Relaxed structures: I41/amd Sn(100) on Pnnm Pd2B(101)

5 cells of Sn(100) on 3 of Pd2B(101), with [010] along [10-1]; the film is strained by −3.2% and −3.3% in the plane and +2.2% along its normal. The learned potential PET-MAD placed the film on the substrate, for up to three pairs of terminations. DFT then relaxed up to 6 Å on each side of the interface, with the rest of the substrate held and the rest of the film rigid, and the same atoms of each slab alone.

The interface (B30Pd60Sn40), relaxed in r2SCAN+rVV10:
130
Lattice="0 5.652 0 -15.3978 0 0 0 0 35.84" pbc="T T F"
Pd -13.581 0.338 6.628
Pd -8.448 0.338 6.628
Pd -3.316 0.338 6.628
Pd -14.647 3.163 6.627
Pd -9.514 3.163 6.627
Pd -4.381 3.163 6.627
B -10.269 1.282 6.993
B -5.136 1.282 6.993
B -0.004 1.282 6.993
B -12.83 4.111 6.993
B -7.698 4.111 6.993
B -2.565 4.111 6.993
Pd -12.006 2.33 7.672
Pd -6.873 2.33 7.672
Pd -1.741 2.33 7.672
Pd -11.087 5.154 7.673
Pd -5.954 5.154 7.673
Pd -0.822 5.154 7.673
Pd -14.646 1.424 9.028
Pd -9.514 1.424 9.028
Pd -4.381 1.424 9.028
Pd -13.579 4.251 9.029
Pd -8.447 4.251 9.029
Pd -3.314 4.251 9.029
B -12.84 2.389 9.628
B -7.707 2.389 9.628
B -2.574 2.389 9.628
B -15.391 5.212 9.627
B -10.258 5.212 9.627
B -5.126 5.212 9.627
Pd -12.034 0.571 10.3
Pd -6.901 0.571 10.3
Pd -1.768 0.571 10.3
Pd -11.058 3.394 10.3
Pd -5.926 3.394 10.3
Pd -0.793 3.394 10.3
Pd -13.63 2.492 11.584
Pd -8.497 2.492 11.584
Pd -3.365 2.492 11.584
Pd -14.599 5.318 11.584
Pd -9.467 5.318 11.584
Pd -4.334 5.318 11.584
B -12.832 0.656 12.244
B -7.699 0.656 12.244
B -2.566 0.656 12.244
B -10.265 3.482 12.244
B -5.133 3.482 12.244
B 0 3.482 12.244
Pd -11.064 1.645 12.904
Pd -5.931 1.645 12.904
Pd -0.798 1.645 12.904
Pd -12.033 4.471 12.904
Pd -6.9 4.471 12.904
Pd -1.768 4.471 12.904
Pd -13.649 0.72 14.189
Pd -8.49 0.728 14.197
Pd -3.366 0.72 14.197
Pd -9.448 3.547 14.19
Pd -4.333 3.547 14.197
Pd -14.608 3.555 14.198
B -10.262 1.716 14.834
B -0.015 1.727 14.85
B -12.836 4.541 14.834
B -7.685 4.553 14.849
B -5.108 1.711 14.867
B -2.591 4.537 14.866
Pd -12.03 2.704 15.482
Pd -6.882 2.708 15.482
Pd -1.796 2.703 15.518
Pd -11.069 5.531 15.482
Pd -5.904 5.529 15.519
Pd -0.818 5.535 15.483
Pd -14.571 1.751 16.809
Pd -9.443 1.758 16.813
Pd -13.652 4.585 16.814
Pd -8.524 4.577 16.809
Pd -4.309 1.785 16.865
Pd -3.391 4.611 16.864
B -12.824 2.732 17.395
B -7.674 2.756 17.398
B -10.272 5.557 17.393
B -0.024 5.583 17.398
B -2.569 2.791 17.489
B -5.13 5.616 17.49
Pd -6.938 0.92 18.039
Pd -0.761 3.747 18.038
Pd -12.006 0.934 18.111
Pd -1.709 0.978 18.148
Pd -11.088 3.759 18.107
Pd -5.99 3.803 18.147
Sn -9.262 2.215 19.6
Sn -13.842 5.049 19.601
Sn -0.001 2.039 20.146
Sn -7.704 4.862 20.145
Sn -3.214 2.061 20.187
Sn -4.492 4.888 20.191
Sn -12.429 2.472 20.32
Sn -10.675 5.291 20.322
Sn -6.17 2.03 20.352
Sn -1.537 4.855 20.352
Sn -2.92 2.029 23.192
Sn -15.246 2.092 23.178
Sn -12.133 2.063 23.213
Sn -9.084 2.087 23.188
Sn -14.019 4.913 23.191
Sn -10.97 4.89 23.216
Sn -7.857 4.918 23.179
Sn -4.785 4.854 23.194
Sn -5.992 2.058 23.272
Sn -1.712 4.885 23.273
Sn -12.491 2.076 26.222
Sn -9.411 2.076 26.222
Sn -6.331 2.076 26.222
Sn -3.252 2.076 26.222
Sn -0.172 2.076 26.222
Sn -13.693 4.903 26.225
Sn -10.613 4.903 26.225
Sn -7.533 4.903 26.225
Sn -4.454 4.903 26.225
Sn -1.374 4.903 26.225
Sn -15.215 2.082 29.198
Sn -12.135 2.082 29.198
Sn -9.056 2.082 29.198
Sn -5.976 2.082 29.198
Sn -2.897 2.082 29.198
Sn -14.04 4.908 29.205
Sn -10.96 4.908 29.205
Sn -7.881 4.908 29.205
Sn -4.801 4.908 29.205
Sn -1.722 4.908 29.205

The strained slab of I41/amd Sn(100) alone (Sn40), relaxed in r2SCAN+rVV10:
40
Lattice="0 5.652 0 -15.3978 0 0 0 0 22.4" pbc="T T F"
Sn -12.486 2.028 6.777
Sn -9.407 2.028 6.776
Sn -6.327 2.028 6.777
Sn -3.248 2.028 6.777
Sn -0.168 2.028 6.778
Sn -13.685 4.854 6.783
Sn -10.606 4.854 6.787
Sn -7.526 4.854 6.782
Sn -4.447 4.854 6.785
Sn -1.367 4.854 6.784
Sn -15.337 2.028 9.696
Sn -12.257 2.028 9.695
Sn -9.178 2.027 9.695
Sn -6.098 2.027 9.696
Sn -3.018 2.028 9.695
Sn -13.918 4.853 9.7
Sn -10.839 4.853 9.703
Sn -7.759 4.853 9.699
Sn -4.679 4.853 9.702
Sn -1.6 4.853 9.7
Sn -12.486 2.025 12.697
Sn -9.407 2.025 12.697
Sn -6.327 2.025 12.697
Sn -3.248 2.025 12.697
Sn -0.168 2.025 12.697
Sn -13.688 4.852 12.7
Sn -10.608 4.852 12.7
Sn -7.529 4.852 12.7
Sn -4.449 4.852 12.7
Sn -1.37 4.852 12.7
Sn -15.21 2.031 15.673
Sn -12.131 2.031 15.673
Sn -9.051 2.031 15.673
Sn -5.972 2.031 15.673
Sn -2.892 2.031 15.673
Sn -14.035 4.857 15.68
Sn -10.956 4.857 15.68
Sn -7.876 4.857 15.68
Sn -4.797 4.857 15.68
Sn -1.717 4.857 15.68
